Relaxed structures from a DFT study of the I2 stacking fault on (0001) in a random wurtzite Ga0.833Sc0.167N alloy

They can include metastable forms and reference structures, such as a clean host or a free molecule. Learned potentials proposed many of the starting structures, and made any amorphous part.

The alloy (Ga60N72Sc12), relaxed in r2SCAN:
144
Lattice="9.7254 -5.6149 0 0 11.2299 0 1.6209 -0.9358 15.6686" pbc="T T T"
Sc 9.669 3.754 0.22
Ga 6.493 -1.856 0.329
Ga 9.708 -1.879 0.279
Ga 3.338 -1.845 0.28
Ga 4.872 0.944 0.313
Ga 8.067 0.908 0.305
Ga 1.669 0.966 0.274
Ga 3.232 3.707 0.334
Ga 6.442 3.742 0.317
Sc 1.64 6.51 0.265
Ga 8.048 6.546 0.315
Ga 4.882 6.574 0.326
N 3.385 -1.91 2.222
N 9.716 -1.742 2.222
N 1.7 0.99 2.207
N 6.517 -1.867 2.3
N 4.881 0.941 2.281
N 8.103 0.936 2.263
N 6.459 3.715 2.276
N 9.627 3.696 2.295
N 3.234 3.755 2.301
N 8.004 6.48 2.269
N 4.86 6.552 2.287
N 1.641 6.579 2.356
Sc 9.702 -3.709 2.868
Ga 4.912 -0.927 2.918
Ga 8.105 -0.901 2.914
Ga 3.262 1.882 2.907
Ga 6.505 1.859 2.891
Ga 9.709 1.855 2.939
Ga 8.047 4.645 2.942
Ga 1.608 4.698 2.921
Ga 4.872 4.689 2.877
Ga 3.282 7.507 2.908
Ga 6.46 7.485 2.927
Sc 1.659 10.267 2.863
N 6.578 1.815 4.836
N 4.929 4.721 4.832
N 6.493 -3.724 4.918
N 4.876 -0.904 4.888
N 8.103 -0.93 4.883
N 3.15 1.819 4.864
N 9.746 1.87 4.91
N 1.527 4.617 4.873
N 8.107 4.676 4.924
N 3.269 7.61 4.852
N 1.621 10.288 4.949
N 9.679 -3.749 4.963
Ga 9.742 -5.617 5.533
Ga 4.878 -2.762 5.525
Ga 3.232 -0.019 5.546
Ga 6.503 -0.003 5.517
Ga 9.703 0.001 5.531
Ga 1.577 2.777 5.543
Sc 4.876 2.775 5.522
Ga 8.117 2.787 5.519
Sc 3.218 5.648 5.517
Ga 6.488 5.625 5.543
Ga 1.644 8.43 5.532
Ga 8.095 -2.766 5.555
N 9.833 -5.593 7.478
N 4.871 -2.802 7.49
N 8.103 -2.657 7.531
N 3.265 -0.013 7.512
N 6.457 0.02 7.482
N 9.734 0.042 7.497
N 1.638 2.819 7.509
N 8.013 2.751 7.476
N 6.388 5.555 7.545
N 1.733 8.349 7.484
N 4.811 2.776 7.599
N 3.217 5.588 7.594
Sc 8.131 -4.652 8.106
Ga 6.438 -1.815 8.13
Ga 9.777 -1.809 8.126
Ga 8.076 0.906 8.132
Ga 1.674 0.954 8.144
Sc 9.752 3.694 8.146
Ga 3.264 -1.879 8.152
Ga 4.852 0.915 8.172
Ga 3.23 3.739 8.203
Ga 6.435 3.668 8.166
Ga 1.632 6.539 8.187
Ga 4.8 6.571 8.153
N 6.355 -1.798 10.074
N 9.867 -1.79 10.068
N 1.657 0.95 10.112
N 4.835 0.907 10.123
N 8.105 0.884 10.099
N 6.485 3.581 10.129
N 4.733 6.64 10.097
N 3.193 9.385 10.124
N 8.203 -4.706 10.171
N 9.743 3.71 10.212
N 3.254 3.754 10.157
N 1.607 6.581 10.153
Sc 8.121 -2.708 10.691
Ga 4.826 2.747 10.743
Sc 6.432 5.587 10.667
Ga 9.807 -5.643 10.771
Ga 4.802 -2.756 10.751
Ga 3.236 -0.002 10.771
Ga 6.452 0.025 10.757
Ga 9.744 0.02 10.753
Ga 8.131 2.732 10.76
Ga 1.647 2.811 10.762
Ga 3.205 5.626 10.772
Ga 1.637 8.421 10.814
N 9.842 -5.673 12.709
N 4.872 -2.775 12.718
N 8.104 -2.672 12.746
N 3.251 -0.016 12.741
N 6.48 0.031 12.722
N 9.732 -0.009 12.711
N 4.752 2.724 12.683
N 8.193 2.727 12.699
N 1.582 2.783 12.729
N 6.401 5.637 12.712
N 3.232 5.596 12.754
N 1.671 8.401 12.792
Sc 8.126 -4.65 13.328
Ga 3.208 3.689 13.339
Ga 9.744 3.719 13.33
Ga 1.603 6.517 13.346
Ga 4.846 6.591 13.349
Ga 3.281 -1.861 13.384
Ga 6.483 -1.82 13.372
Ga 9.733 -1.844 13.379
Ga 1.651 0.916 13.387
Ga 4.851 0.913 13.364
Ga 8.128 0.904 13.37
Sc 6.456 3.689 13.351
N 9.719 -1.882 15.334
N 3.348 -1.829 15.345
N 6.536 -1.83 15.331
N 4.901 0.939 15.324
N 8.093 0.937 15.337
N 11.257 0.857 15.279
N 3.243 3.602 15.288
N 9.58 3.804 15.277
N 4.95 6.616 15.297
N 8.1 -4.644 15.411
N 1.604 0.906 15.369
N 6.443 3.75 15.432

The alloy (Ga60N72Sc12), relaxed in r2SCAN:
144
Lattice="9.7254 -5.6149 0 0 11.2299 0 -1.6209 -0.9358 15.6639" pbc="T T T"
Sc 9.671 3.761 0.195
Ga 3.336 -1.855 0.304
Ga 6.486 -1.861 0.317
Ga 4.881 0.938 0.307
Ga 8.059 0.912 0.319
Ga 1.679 0.965 0.289
Ga -0.013 3.742 0.295
Ga 3.239 3.705 0.328
Ga 6.431 3.742 0.328
Sc 1.639 6.513 0.256
Ga 8.035 6.543 0.305
Ga 4.87 6.564 0.342
N 7.978 -4.751 2.248
N 1.723 0.995 2.229
N 0.004 3.887 2.25
N 3.378 -1.932 2.259
N 6.506 -1.876 2.277
N 4.906 0.925 2.266
N 8.091 0.945 2.286
N 3.246 3.748 2.288
N 6.441 3.717 2.294
N 4.839 6.533 2.31
N 1.64 6.598 2.338
N -0.1 9.339 2.256
Sc -0.041 1.891 2.828
Ga 6.439 -3.746 2.908
Sc 1.654 -0.959 2.875
Ga 4.914 -0.935 2.916
Ga 8.083 -0.912 2.905
Ga 3.314 1.878 2.896
Ga 6.489 1.871 2.924
Ga 8.043 4.649 2.914
Ga 1.65 4.722 2.907
Ga 4.852 4.676 2.925
Ga -0.016 7.504 2.902
Ga 3.27 7.479 2.961
N 3.348 1.813 4.84
N 6.442 -3.74 4.884
N 8.016 -0.983 4.862
N 4.867 -0.927 4.884
N -0.091 1.822 4.908
N 6.515 1.878 4.894
N 1.697 4.709 4.854
N 4.876 4.679 4.91
N 8.093 4.676 4.879
N 3.26 7.504 4.943
N 0.018 7.598 4.851
N 1.633 -0.91 4.967
Ga 4.867 -2.764 5.539
Ga 8.053 -2.828 5.53
Ga 3.269 -0.005 5.536
Ga 6.467 0.011 5.526
Sc 1.642 2.763 5.545
Ga 4.886 2.792 5.514
Ga 8.129 2.826 5.513
Sc -0.018 5.642 5.526
Ga 6.503 5.628 5.493
Ga 1.632 8.453 5.548
Ga -0.023 -0.024 5.553
Ga 3.259 5.618 5.55
N 6.594 5.652 7.439
N 8.109 -2.789 7.501
N 4.871 -2.657 7.518
N 0.009 -0.02 7.52
N 3.223 0.023 7.498
N 6.495 0.05 7.494
N 8.214 2.746 7.472
N 4.779 2.756 7.473
N 1.629 8.416 7.508
N 1.57 2.773 7.617
N -0.026 5.589 7.601
N 3.153 5.55 7.553
Ga 8.153 -4.653 8.139
Ga 3.202 -1.819 8.128
Ga 6.533 -1.8 8.125
Ga 4.84 0.913 8.136
Sc 6.514 3.711 8.136
Sc 4.895 6.582 8.1
Ga 1.605 0.906 8.175
Ga 8.116 0.934 8.183
Ga -0.018 3.737 8.203
Ga 3.197 3.665 8.172
Ga 1.561 6.562 8.162
Ga 0.021 9.348 8.158
N 8.138 -4.663 10.11
N 3.116 -1.803 10.073
N 6.623 -1.786 10.068
N 1.59 0.903 10.125
N 4.865 0.885 10.101
N 3.244 3.578 10.133
N 1.491 6.635 10.104
N -0.05 9.383 10.129
N 8.09 0.97 10.152
N 6.504 3.714 10.206
N 0.008 3.753 10.158
N 4.966 6.526 10.166
Sc 4.882 -2.708 10.696
Ga 1.582 2.745 10.741
Sc 3.194 5.587 10.662
Ga 8.127 -2.804 10.764
Ga -0.009 -0.003 10.772
Ga 3.211 0.023 10.755
Ga 6.503 0.022 10.753
Ga 4.892 2.733 10.757
Ga 8.12 2.808 10.817
Ga -0.039 5.625 10.774
Ga 6.567 5.589 10.774
Ga 1.561 8.472 10.75
N 8.064 -2.834 12.732
N 0.007 -0.016 12.743
N 3.239 0.029 12.72
N 6.49 -0.01 12.711
N 1.508 2.722 12.682
N 4.952 2.726 12.693
N 3.158 5.637 12.705
N 6.601 5.558 12.713
N 1.63 8.454 12.715
N 4.862 -2.672 12.751
N 8.155 2.786 12.799
N -0.011 5.595 12.757
Ga 8.084 0.9 13.347
Ga -0.035 3.687 13.34
Sc 3.214 3.689 13.342
Ga 6.497 3.718 13.328
Ga 1.606 6.591 13.348
Sc 4.88 6.577 13.326
Ga 8.135 -4.698 13.394
Ga 3.237 -1.822 13.372
Ga 6.493 -1.843 13.384
Ga 1.609 0.911 13.363
Ga 4.886 0.905 13.367
Ga 0.044 9.37 13.385
N 6.477 -1.881 15.341
N 0.118 -1.826 15.347
N 3.286 -1.837 15.33
N 1.664 0.936 15.321
N 4.851 0.94 15.333
N 8.008 0.853 15.281
N 0.003 3.598 15.288
N 6.326 3.801 15.272
N 1.71 6.616 15.295
N 8.088 -4.709 15.383
N 3.201 3.751 15.421
N 4.843 6.579 15.405

The alloy (Ga60N72Sc12), relaxed in r2SCAN:
144
Lattice="9.7254 -5.6149 0 0 11.2299 0 0 1.8717 15.6636" pbc="T T T"
Sc 9.668 3.751 0.218
Ga 6.489 -1.858 0.332
Ga 9.705 -1.874 0.283
Ga 3.343 -1.85 0.292
Ga 4.871 0.943 0.324
Ga 8.051 0.907 0.309
Ga 1.678 0.978 0.276
Ga 3.232 3.709 0.334
Ga 6.442 3.739 0.314
Sc 1.636 6.509 0.272
Ga 8.048 6.545 0.315
Ga 4.883 6.565 0.329
N 9.707 -1.729 2.227
N 1.724 1.025 2.206
N 3.394 9.308 2.239
N 6.511 -1.874 2.302
N 4.88 0.934 2.295
N 8.066 0.935 2.267
N 6.466 3.711 2.269
N 9.635 3.693 2.292
N 3.234 3.764 2.298
N 4.865 6.532 2.29
N 8.008 6.481 2.266
N 1.631 6.582 2.363
Sc 1.669 10.298 2.826
Sc 9.712 -3.704 2.851
Ga 4.916 -0.935 2.94
Ga 8.089 -0.9 2.919
Ga 9.675 1.843 2.924
Ga 3.287 1.906 2.927
Ga 6.48 1.873 2.918
Ga 8.055 4.645 2.93
Ga 1.604 4.701 2.924
Ga 4.879 4.666 2.882
Ga 3.29 7.487 2.912
Ga 6.457 7.479 2.922
N 4.955 4.623 4.833
N 9.724 -3.756 4.938
N 4.885 -0.918 4.924
N 8.066 -0.94 4.89
N 9.619 1.811 4.878
N 3.256 1.896 4.895
N 6.478 1.876 4.884
N 1.522 4.616 4.875
N 8.122 4.681 4.902
N 3.319 7.534 4.86
N 6.497 7.489 4.909
N 1.651 10.397 4.894
Ga 8.125 -2.8 5.511
Ga 3.264 0.037 5.537
Ga 6.489 0.041 5.537
Ga 9.676 -0.031 5.528
Ga 1.608 2.779 5.546
Ga 4.882 2.804 5.518
Ga 8.077 2.813 5.53
Sc 3.252 5.576 5.522
Ga 6.494 5.599 5.511
Sc 1.592 8.439 5.542
Ga 0.021 11.235 5.536
Ga 4.882 8.433 5.55
N 8.21 -2.768 7.455
N 3.257 0.005 7.499
N 6.493 0.15 7.516
N 1.644 2.79 7.512
N 4.838 2.828 7.483
N 8.113 2.854 7.497
N 0.012 5.625 7.499
N 6.393 5.563 7.471
N 0.103 11.164 7.493
N 3.189 5.581 7.599
N 1.594 8.395 7.613
N 4.772 8.363 7.553
Sc 6.512 -1.838 8.107
Ga 4.826 0.992 8.127
Ga 8.158 1.003 8.122
Ga 6.456 3.719 8.13
Ga 0.054 3.764 8.138
Sc 8.127 6.516 8.139
Ga 1.644 0.926 8.155
Ga 3.231 3.719 8.171
Ga 1.605 6.542 8.204
Ga 4.813 6.475 8.165
Ga 0.008 9.353 8.192
Ga 3.181 9.378 8.158
N 1.573 0.962 10.127
N 4.738 1.007 10.072
N 8.246 1.02 10.065
N 3.213 3.713 10.122
N 6.485 3.693 10.097
N 0.036 3.758 10.108
N 4.864 6.388 10.128
N 3.113 9.448 10.102
N 6.585 -1.896 10.172
N 9.711 3.776 10.158
N 8.123 6.521 10.208
N 1.632 6.56 10.157
Sc 6.503 0.101 10.695
Ga 3.204 5.554 10.741
Sc 4.812 8.396 10.665
Ga 8.188 -2.834 10.772
Ga 3.183 0.052 10.753
Ga 1.615 2.805 10.772
Ga 4.832 2.832 10.754
Ga 8.122 2.829 10.752
Ga 6.511 5.541 10.757
Ga 0.024 5.618 10.761
Ga 1.583 8.434 10.772
Ga 0.016 11.231 10.816
N 8.223 -2.865 12.709
N 3.251 0.033 12.721
N 9.685 -0.025 12.728
N 6.481 0.135 12.749
N 1.631 2.79 12.743
N 4.859 2.837 12.717
N 8.109 2.798 12.71
N 3.129 5.531 12.68
N 6.574 5.534 12.695
N 4.779 8.445 12.71
N 1.61 8.403 12.755
N 0.051 11.208 12.797
Sc 6.504 -1.844 13.326
Ga 9.706 3.707 13.348
Ga 1.586 6.497 13.338
Sc 4.835 6.496 13.344
Ga 8.123 6.526 13.328
Ga 1.661 0.947 13.39
Ga 4.861 0.989 13.374
Ga 8.111 0.964 13.379
Ga 0.031 3.725 13.387
Ga 3.232 3.721 13.361
Ga 6.504 3.711 13.366
Ga 3.225 9.398 13.351
N 8.093 0.925 15.333
N 4.913 0.977 15.333
N 3.286 3.75 15.318
N 6.465 3.743 15.33
N 9.628 3.658 15.283
N 1.621 6.41 15.286
N 7.959 6.611 15.274
N 3.329 9.421 15.3
N 9.71 -1.898 15.37
N 6.477 -1.839 15.408
N 1.731 0.981 15.357
N 4.823 6.554 15.423

The alloy (Ga60N72Sc12), relaxed in r2SCAN:
144
Lattice="9.7254 -5.6149 0 0 11.2299 0 -1.6209 0.9358 15.6667" pbc="T T T"
Sc 9.67 3.76 0.205
Ga 6.493 -1.854 0.326
Ga 3.333 -1.845 0.293
Ga 4.876 0.94 0.306
Ga 8.057 0.912 0.307
Ga 1.673 0.967 0.274
Ga -0.015 3.74 0.277
Ga 6.443 3.738 0.319
Sc 1.633 6.514 0.313
Ga 8.052 6.546 0.312
Ga 4.879 6.569 0.328
Ga 3.235 3.704 0.351
N 3.383 -1.912 2.238
N 1.711 0.99 2.207
N -0.006 3.886 2.218
N 6.525 -1.864 2.293
N 4.891 0.923 2.267
N 8.073 0.947 2.266
N 3.242 3.746 2.332
N 6.459 3.711 2.277
N 4.866 6.547 2.286
N 8.012 6.488 2.26
N -0.104 9.336 2.272
N 1.628 6.604 2.421
Ga 4.92 -0.939 2.923
Ga 8.109 -0.891 2.912
Ga 3.289 1.846 2.908
Sc -0.009 1.913 2.856
Ga 6.472 1.865 2.916
Ga 1.606 4.7 2.923
Ga 4.887 4.692 2.891
Ga 8.041 4.659 2.933
Ga -0.072 7.508 2.928
Ga 3.309 7.508 2.931
Ga 6.469 7.489 2.912
Sc 1.653 10.269 2.872
N 4.964 4.728 4.839
N 6.523 -3.717 4.887
N 4.893 -0.95 4.893
N 8.114 -0.911 4.873
N 3.247 1.714 4.855
N 0.006 1.875 4.936
N 6.451 1.856 4.876
N 1.54 4.628 4.856
N 8.082 4.709 4.901
N -0.136 7.571 4.872
N 3.358 7.563 4.871
N 1.596 10.274 4.952
Ga 8.119 -4.656 5.529
Ga 6.526 -1.856 5.501
Ga 3.252 -1.834 5.537
Ga 1.602 0.907 5.545
Ga 4.872 0.887 5.531
Ga 8.07 0.951 5.523
Sc 3.266 3.693 5.467
Ga 6.499 3.717 5.508
Sc 1.601 6.6 5.455
Ga 4.911 6.564 5.49
Ga -0.052 9.395 5.54
Ga -0.03 3.738 5.55
N 4.79 6.479 7.448
N 8.17 -4.614 7.487
N 3.148 -1.818 7.501
N 6.599 -1.815 7.456
N 4.859 0.884 7.504
N 8.142 0.947 7.483
N 1.602 0.957 7.502
N 6.472 3.598 7.465
N 0.036 3.78 7.514
N -0.056 9.389 7.504
N 3.238 3.69 7.555
N 1.619 6.57 7.572
Sc 4.883 -2.795 8.098
Ga 8.165 -2.769 8.137
Ga 0.002 0.025 8.15
Ga 3.19 0.028 8.128
Ga 6.543 0.026 8.111
Ga 4.853 2.739 8.148
Ga 8.105 2.782 8.147
Ga 3.212 5.554 8.149
Sc 6.502 5.556 8.133
Ga 1.552 8.464 8.136
Ga 1.611 2.801 8.155
Ga 0.01 5.633 8.159
N 8.133 -2.793 10.109
N -0.049 0.029 10.125
N 3.126 0.062 10.08
N 6.609 0.064 10.062
N 1.585 2.788 10.113
N 4.87 2.75 10.111
N 8.097 2.828 10.126
N 3.247 5.469 10.125
N 0.011 5.629 10.126
N 1.496 8.51 10.09
N 4.947 -2.837 10.179
N 6.499 5.579 10.209
Ga 1.559 -0.887 10.748
Sc 4.878 -0.845 10.732
Ga 3.205 1.895 10.748
Ga 6.51 1.882 10.746
Ga 1.584 4.628 10.737
Sc 3.18 7.462 10.707
Ga 6.56 -3.773 10.771
Ga 8.133 -0.93 10.753
Ga -0.011 1.874 10.769
Ga 4.886 4.604 10.758
Ga 8.119 4.671 10.806
Ga -0.033 7.498 10.764
N 6.603 -3.802 12.709
N 8.072 -0.957 12.727
N 1.629 -0.908 12.718
N 0.01 1.856 12.739
N 3.234 1.9 12.717
N 6.494 1.86 12.707
N 1.508 4.599 12.678
N 4.948 4.599 12.696
N -0.01 7.466 12.748
N 3.155 7.505 12.743
N 4.863 -0.806 12.776
N 8.154 4.652 12.79
Sc 4.888 -2.786 13.342
Ga 8.09 2.769 13.349
Ga -0.03 5.567 13.346
Ga 6.501 5.587 13.323
Ga 8.137 -2.825 13.382
Ga 0.039 0.011 13.378
Ga 6.498 0.029 13.383
Ga 3.234 0.051 13.376
Ga 1.609 2.787 13.361
Ga 4.886 2.773 13.358
Sc 3.213 5.552 13.363
Ga 1.594 8.462 13.364
N 0.11 0.046 15.34
N 3.289 0.037 15.332
N 6.479 -0.006 15.336
N 8.019 2.722 15.287
N 1.661 2.814 15.324
N 4.849 2.809 15.326
N 0.009 5.485 15.3
N 6.334 5.676 15.27
N 1.694 8.484 15.313
N 4.856 -2.774 15.417
N 8.091 -2.833 15.366
N 3.199 5.617 15.442

The alloy (Ga60N72Sc12), relaxed in r2SCAN:
144
Lattice="9.7254 -5.6149 0 0 11.2299 0 0 -1.8717 15.666" pbc="T T T"
Sc 9.67 3.759 0.207
Ga 8.052 -4.684 0.312
Ga 6.492 -1.857 0.323
Ga 9.71 -1.875 0.278
Ga 3.333 -1.845 0.289
Ga 4.875 0.941 0.308
Ga 8.056 0.909 0.31
Ga 1.675 0.968 0.274
Ga 6.442 3.739 0.324
Sc 1.632 6.515 0.319
Ga 4.879 6.57 0.325
Ga 3.235 3.705 0.35
N 3.385 -1.911 2.233
N 9.717 -1.731 2.219
N 1.718 0.993 2.207
N 8.014 -4.744 2.261
N 6.52 -1.872 2.287
N 4.89 0.924 2.268
N 8.068 0.938 2.272
N 3.243 3.749 2.328
N 6.455 3.715 2.285
N 9.623 3.718 2.276
N 4.865 6.55 2.28
N 1.622 6.605 2.431
Ga 6.469 -3.746 2.912
Sc 9.721 -3.706 2.855
Sc 1.659 -0.958 2.868
Ga 4.922 -0.94 2.92
Ga 8.101 -0.906 2.914
Ga 3.292 1.854 2.912
Ga 6.47 1.866 2.918
Ga 9.642 1.892 2.933
Ga 1.607 4.696 2.921
Ga 4.88 4.701 2.895
Ga 8.044 4.657 2.934
Ga 3.31 7.511 2.926
N 4.949 4.754 4.845
N 6.528 -3.73 4.886
N 1.626 -0.947 4.946
N 4.9 -0.947 4.886
N 8.096 -0.949 4.877
N 3.258 1.737 4.86
N 0.026 1.863 4.934
N 6.451 1.861 4.878
N 9.565 1.952 4.882
N 1.541 4.623 4.853
N 8.093 4.703 4.904
N 3.355 7.569 4.862
Sc 1.59 6.605 5.423
Ga 8.135 -4.663 5.52
Ga 6.496 -1.885 5.524
Ga 9.699 -1.888 5.54
Ga 3.275 -1.839 5.537
Ga 4.875 0.89 5.525
Ga 8.05 0.908 5.518
Sc 3.266 3.712 5.498
Ga 6.484 3.733 5.491
Ga 9.707 3.789 5.534
Ga 4.902 6.597 5.509
Ga 1.629 0.912 5.557
N 6.401 3.666 7.445
N 8.207 -4.623 7.476
N 6.48 -1.92 7.497
N 3.231 -1.848 7.493
N 8.085 0.794 7.471
N 4.86 0.884 7.491
N 1.666 0.974 7.522
N 0.037 3.76 7.497
N 1.568 6.59 7.529
N 4.765 6.603 7.48
N 0.063 9.432 7.492
N 3.242 3.756 7.598
Ga 4.814 -2.783 8.119
Ga 8.159 -2.778 8.116
Ga 6.468 -0.067 8.133
Ga 0.061 0.046 8.14
Ga 3.239 -0.005 8.142
Ga 4.836 2.734 8.147
Sc 8.12 2.753 8.132
Sc 6.492 5.624 8.1
Ga 3.172 5.659 8.143
Ga 1.627 2.824 8.171
Ga 0.001 5.6 8.153
Ga 1.625 8.455 8.152
N 4.748 -2.747 10.073
N 8.226 -2.741 10.066
N 6.484 -0.055 10.099
N 0.029 0.02 10.112
N 3.213 -0.017 10.102
N 9.714 0.024 10.133
N 4.868 2.648 10.116
N 1.629 2.823 10.135
N 3.122 5.701 10.099
N 1.574 8.459 10.128
N 8.12 2.774 10.207
N 6.563 5.58 10.18
Sc 6.496 -3.656 10.732
Ga 4.827 -0.914 10.745
Ga 8.126 -0.922 10.744
Ga 3.204 1.819 10.737
Sc 4.8 4.643 10.707
Ga 3.181 7.537 10.747
Ga 1.614 -0.927 10.767
Ga 6.509 1.794 10.756
Ga 0.025 1.881 10.759
Ga 1.586 4.694 10.767
Ga 8.182 4.651 10.771
Ga 0.016 7.483 10.806
N 9.692 -3.763 12.731
N 1.633 -0.949 12.738
N 4.857 -0.908 12.714
N 8.113 -0.946 12.707
N 3.129 1.791 12.678
N 6.571 1.791 12.695
N 8.225 4.62 12.709
N 1.609 4.659 12.749
N 4.775 4.693 12.743
N 3.251 7.514 12.718
N 6.483 -3.614 12.774
N 0.05 7.46 12.79
Ga 9.709 -0.038 13.35
Ga 1.59 2.76 13.347
Ga 8.122 2.779 13.323
Sc 6.508 5.634 13.338
Ga 4.855 -2.756 13.375
Ga 8.117 -2.778 13.383
Ga 0.034 -0.017 13.382
Ga 3.231 -0.02 13.36
Ga 6.507 -0.034 13.36
Sc 4.835 2.742 13.364
Ga 3.214 5.653 13.362
Ga 1.661 8.435 13.376
N 1.731 -2.761 15.339
N 4.91 -2.77 15.33
N 8.099 -2.815 15.336
N 9.638 -0.086 15.289
N 3.284 0.008 15.322
N 6.47 0.003 15.328
N 1.629 2.679 15.302
N 7.955 2.867 15.272
N 3.313 5.676 15.311
N 9.713 -5.641 15.366
N 4.821 2.809 15.442
N 6.478 5.646 15.412

The alloy (Ga60N72Sc12), relaxed in r2SCAN:
144
Lattice="9.7254 -5.6149 0 0 11.2299 0 1.6209 0.9358 15.6675" pbc="T T T"
Sc 9.673 3.76 0.204
Ga 6.492 -1.854 0.324
Ga 9.707 -1.877 0.28
Ga 3.33 -1.845 0.293
Ga 4.876 0.942 0.303
Ga 8.053 0.909 0.306
Ga 1.67 0.966 0.276
Ga 3.238 3.706 0.346
Ga 6.441 3.738 0.321
Sc 1.635 6.516 0.314
Ga 8.054 6.547 0.313
Ga 4.879 6.569 0.327
N 9.711 -1.736 2.225
N 1.705 0.989 2.211
N 3.375 9.318 2.238
N 6.516 -1.865 2.29
N 4.89 0.929 2.261
N 8.063 0.937 2.267
N 6.454 3.713 2.28
N 9.628 3.712 2.271
N 3.249 3.752 2.323
N 4.866 6.548 2.283
N 8.014 6.485 2.263
N 1.633 6.604 2.424
Sc 9.712 -3.707 2.878
Ga 4.912 -0.931 2.912
Ga 8.097 -0.9 2.922
Ga 3.288 1.856 2.895
Ga 6.47 1.87 2.923
Ga 9.647 1.879 2.917
Ga 8.046 4.648 2.923
Ga 1.609 4.695 2.906
Ga 4.887 4.701 2.904
Ga 3.318 7.509 2.938
Ga 6.465 7.49 2.908
Sc 1.651 10.269 2.887
N 3.245 1.74 4.834
N 1.546 4.616 4.831
N 4.873 -0.927 4.873
N 8.087 -0.935 4.895
N 6.448 1.87 4.888
N 9.574 1.917 4.856
N 8.095 4.678 4.885
N 4.965 4.752 4.86
N 6.516 7.518 4.875
N 3.373 7.566 4.882
N 9.713 -3.764 4.969
N 1.597 10.268 4.975
Sc 1.609 6.593 5.418
Ga 6.463 -1.859 5.508
Ga 9.707 -1.878 5.529
Ga 1.627 0.918 5.546
Ga 4.859 0.909 5.517
Ga 8.05 0.93 5.533
Sc 3.272 3.711 5.482
Ga 6.501 3.738 5.521
Ga 9.68 3.728 5.53
Ga 8.078 6.529 5.511
Ga 4.928 6.589 5.537
Ga 3.265 9.395 5.549
N 6.383 -1.821 7.475
N 9.832 -1.804 7.48
N 8.092 0.89 7.502
N 1.707 1.014 7.497
N 4.847 0.955 7.479
N 9.708 3.607 7.486
N 6.48 3.692 7.487
N 8.018 6.475 7.463
N 1.673 6.576 7.52
N 4.87 6.565 7.517
N 3.211 9.393 7.507
N 3.289 3.782 7.573
Sc 8.114 -2.794 8.1
Ga 6.431 0.022 8.117
Ga 9.788 0.043 8.118
Ga 8.088 2.745 8.135
Ga 6.45 5.543 8.13
Sc 9.749 5.57 8.133
Ga 4.805 8.453 8.125
Ga 3.255 0.028 8.152
Ga 4.865 2.796 8.153
Ga 1.683 2.856 8.156
Ga 3.26 5.64 8.168
Ga 1.631 8.411 8.156
N 3.198 0.029 10.127
N 6.368 0.056 10.07
N 9.849 0.07 10.07
N 1.648 2.826 10.124
N 4.842 2.782 10.11
N 8.105 2.754 10.101
N 6.481 5.46 10.103
N 3.266 5.639 10.135
N 1.618 8.455 10.135
N 4.745 8.498 10.081
N 8.185 -2.839 10.179
N 9.742 5.586 10.208
Ga 4.805 -0.894 10.743
Sc 8.12 -0.847 10.733
Ga 6.453 1.887 10.75
Ga 9.752 1.89 10.742
Ga 4.828 4.622 10.737
Ga 8.126 4.606 10.749
Sc 6.425 7.451 10.707
Ga 9.8 -3.769 10.777
Ga 3.238 1.876 10.767
Ga 1.655 4.694 10.754
Ga 3.21 7.502 10.769
Ga 1.636 10.294 10.811
N 9.844 -3.801 12.714
N 4.873 -0.911 12.714
N 3.255 1.857 12.737
N 6.479 1.897 12.718
N 9.736 1.864 12.705
N 4.751 4.597 12.68
N 8.19 4.601 12.689
N 1.591 4.662 12.728
N 6.397 7.501 12.743
N 8.105 -0.806 12.776
N 3.233 7.469 12.752
N 1.671 10.27 12.794
Sc 8.128 -2.787 13.345
Ga 3.213 5.568 13.349
Ga 9.741 5.588 13.325
Ga 3.284 0.012 13.375
Ga 6.476 0.049 13.377
Ga 9.741 0.031 13.381
Ga 1.656 2.792 13.38
Ga 4.852 2.786 13.362
Ga 8.129 2.776 13.356
Sc 6.456 5.55 13.364
Ga 1.606 8.386 13.351
Ga 4.837 8.461 13.365
N 3.353 0.047 15.336
N 6.529 0.037 15.333
N 9.72 -0.007 15.335
N 11.259 2.721 15.29
N 4.901 2.814 15.325
N 8.091 2.811 15.323
N 3.249 5.486 15.305
N 9.575 5.675 15.274
N 4.938 8.484 15.313
N 8.099 -2.775 15.419
N 1.607 2.782 15.364
N 6.443 5.618 15.439
